Relaxed surfaces of PrPdIn5 (P4/mmm)

Miller indices refer to the conventional cell with roughly a = 4.8 Å, c = 7.6 Å. A slab's termination, or an adsorbate's site, needn't be the most stable one. Unless it was free, the lattice is the bulk crystal's, which may come from another functional.

A (112) slab (25 In, 5 Pd and 5 Pr atoms), relaxed in r2SCAN:
35
Lattice="6.6874 0 0 0 10.1237 0 0 0 26.1321" pbc="T T F"
In 1.607 2.706 7.694
In 5.081 2.706 7.694
In 3.344 5.779 7.909
Pr 0 5.658 8.101
In 1.658 8.584 8.088
In 5.029 8.584 8.088
Pd 3.344 0.663 8.267
In 1.62 0.601 10.301
In 5.068 0.601 10.301
In 0 3.498 10.542
Pr 3.344 3.465 10.584
In 1.738 6.379 10.739
In 4.95 6.379 10.739
Pd 0 8.515 10.654
In 1.663 8.543 12.848
In 5.025 8.543 12.848
Pr 0 1.289 13.066
In 3.344 1.289 13.066
Pd 3.344 6.351 13.066
In 1.663 4.158 13.284
In 5.025 4.158 13.284
In 1.738 6.323 15.393
In 4.95 6.323 15.393
Pd 0 4.187 15.478
Pr 3.344 9.237 15.548
In 0 9.203 15.59
In 1.62 1.977 15.831
In 5.068 1.977 15.831
Pd 3.344 1.915 17.865
In 1.658 4.118 18.044
In 5.029 4.118 18.044
Pr 0 7.043 18.031
In 3.344 6.923 18.223
In 1.607 9.995 18.438
In 5.081 9.995 18.438

A (100) slab (15 In, 3 Pd and 3 Pr atoms), relaxed in r2SCAN with the first 7 atoms held:
21
Lattice="4.7287 0 0 0 7.6006 0 0 0 27.3817" pbc="T T F"
In 2.364 0 12.509
In 0 2.302 12.509
In 0 5.299 12.509
Pr 0 0 14.873
In 2.364 2.302 14.873
Pd 0 3.8 14.873
In 2.364 5.299 14.873
In 2.364 0 7.628
In 0 2.31 7.668
In 0 5.291 7.668
In 2.364 2.297 10.023
In 2.364 5.304 10.023
Pr 0 0 10.224
Pd 0 3.8 10.202
In 0 2.273 17.221
In 0 5.327 17.221
In 2.364 0 17.286
Pd 0 3.8 19.404
Pr 0 0 19.565
In 2.364 2.32 19.726
In 2.364 5.28 19.726

A (113) slab (60 In, 12 Pd and 12 Pr atoms), relaxed in r2SCAN:
84
Lattice="6.6874 0 0 0 25.1707 0 0 0 27.676" pbc="T T F"
In 3.344 0.289 7.898
Pr 0 0.141 7.956
In 1.813 15.628 8.434
In 4.875 15.628 8.434
In 1.674 2.893 8.502
In 5.014 2.893 8.502
In 1.781 19.679 8.819
In 4.906 19.679 8.819
In 1.612 7.114 8.857
In 5.076 7.114 8.857
Pd 3.344 5.036 9.07
Pd 0 17.637 9.058
In 3.344 10.067 9.664
In 0 22.499 9.682
Pr 0 9.881 9.814
Pr 3.344 22.51 9.763
In 1.613 12.735 10.316
In 5.074 12.735 10.316
In 1.715 0.122 10.646
In 4.973 0.122 10.646
Pd 3.344 14.825 10.875
Pd 0 2.272 10.955
In 1.612 4.533 11.026
In 5.075 4.533 11.026
In 1.712 17.042 11.073
In 4.975 17.042 11.073
In 0 7.297 11.821
Pr 0 19.79 11.756
In 3.344 19.873 11.805
Pr 3.344 7.285 11.871
In 1.739 10.081 12.559
In 4.949 10.081 12.559
In 1.634 22.601 12.578
In 5.054 22.601 12.578
Pd 0 12.169 12.865
Pd 3.344 24.788 12.884
In 1.683 14.325 12.98
In 5.004 14.325 12.98
In 1.687 1.859 13.094
In 5 1.859 13.094
Pr 0 4.623 13.824
In 3.344 4.637 13.848
In 0 17.129 13.828
Pr 3.344 17.143 13.852
In 1.656 19.907 14.582
In 5.031 19.907 14.582
In 1.66 7.44 14.696
In 5.027 7.44 14.696
Pd 3.344 9.596 14.811
Pd 0 22.148 14.792
In 1.605 11.685 15.117
In 5.082 11.685 15.117
In 1.71 24.335 15.098
In 4.977 24.335 15.098
Pr 0 14.481 15.805
In 0 1.893 15.871
Pr 3.344 1.976 15.92
In 3.344 14.469 15.855
In 1.632 4.724 16.603
In 5.056 4.724 16.603
In 1.732 17.233 16.65
In 4.956 17.233 16.65
Pd 3.344 19.494 16.721
Pd 0 6.94 16.801
In 1.629 21.644 17.03
In 5.059 21.644 17.03
In 1.731 9.031 17.36
In 4.957 9.031 17.36
Pr 3.344 11.884 17.862
Pr 0 24.427 17.913
In 0 11.698 18.012
In 3.344 24.437 17.994
Pd 3.344 4.129 18.618
Pd 0 16.73 18.606
In 1.732 14.651 18.819
In 4.955 14.651 18.819
In 1.563 2.086 18.857
In 5.125 2.086 18.857
In 1.531 6.138 19.242
In 5.156 6.138 19.242
In 1.67 18.873 19.174
In 5.018 18.873 19.174
Pr 3.344 21.625 19.72
In 0 21.477 19.778

A (001) slab (10 In, 2 Pd and 2 Pr atoms), relaxed in r2SCAN with the first 5 atoms held:
14
Lattice="4.7287 0 0 0 4.7287 0 0 0 28.4594" pbc="T T F"
Pr 0 0 13.079
In 2.364 2.364 13.079
In 2.364 0 15.381
In 0 2.364 15.381
Pd 0 0 16.879
In 2.364 0 7.663
In 0 2.364 7.663
Pd 0 0 9.356
In 2.364 0 10.731
In 0 2.364 10.731
In 2.364 0 18.366
In 0 2.364 18.366
In 2.364 2.364 20.517
Pr 0 0 20.574

A (112) slab (15 In, 3 Pd and 3 Pr atoms), relaxed in RPBE:
21
Lattice="6.8356 0 0 0 10.3261 0 0 0 21.2169" pbc="T T F"
In 1.615 2.75 7.707
In 5.221 2.75 7.707
In 3.418 5.85 7.945
Pr 0 5.755 8.06
In 1.723 8.782 8.068
In 5.112 8.782 8.068
Pd 3.418 0.709 8.311
In 1.713 0.563 10.457
In 5.123 0.563 10.457
In 0 3.539 10.608
Pr 3.418 3.539 10.608
Pd 0 8.702 10.608
In 1.713 6.514 10.76
In 5.123 6.514 10.76
Pd 3.418 6.368 12.906
In 1.723 8.622 13.149
In 5.112 8.622 13.149
Pr 0 1.322 13.157
In 3.418 1.227 13.272
In 1.615 4.327 13.51
In 5.221 4.327 13.51

A (112) slab with H added as an adsorbate (1 H, 15 In, 3 Pd and 3 Pr atoms), relaxed in RPBE with the first 12 atoms held:
22
Lattice="6.8356 0 0 0 10.3261 0 0 0 21.2169" pbc="T T F"
In 1.615 2.75 6.457
In 5.221 2.75 6.457
In 3.418 5.85 6.695
Pr 0 5.755 6.81
In 1.723 8.782 6.818
In 5.112 8.782 6.818
Pd 3.418 0.709 7.061
In 1.713 0.563 9.207
In 5.123 0.563 9.207
In 0 3.539 9.358
Pr 3.418 3.539 9.358
Pd 0 8.702 9.358
In 1.749 6.515 9.538
In 5.124 6.511 9.505
Pd 3.474 6.459 11.752
Pr 6.816 1.358 11.92
In 1.681 8.674 11.905
In 5.154 8.721 11.904
In 3.384 1.237 11.996
In 5.204 4.311 12.246
In 1.623 4.37 12.262
H 4.287 6.964 13.116
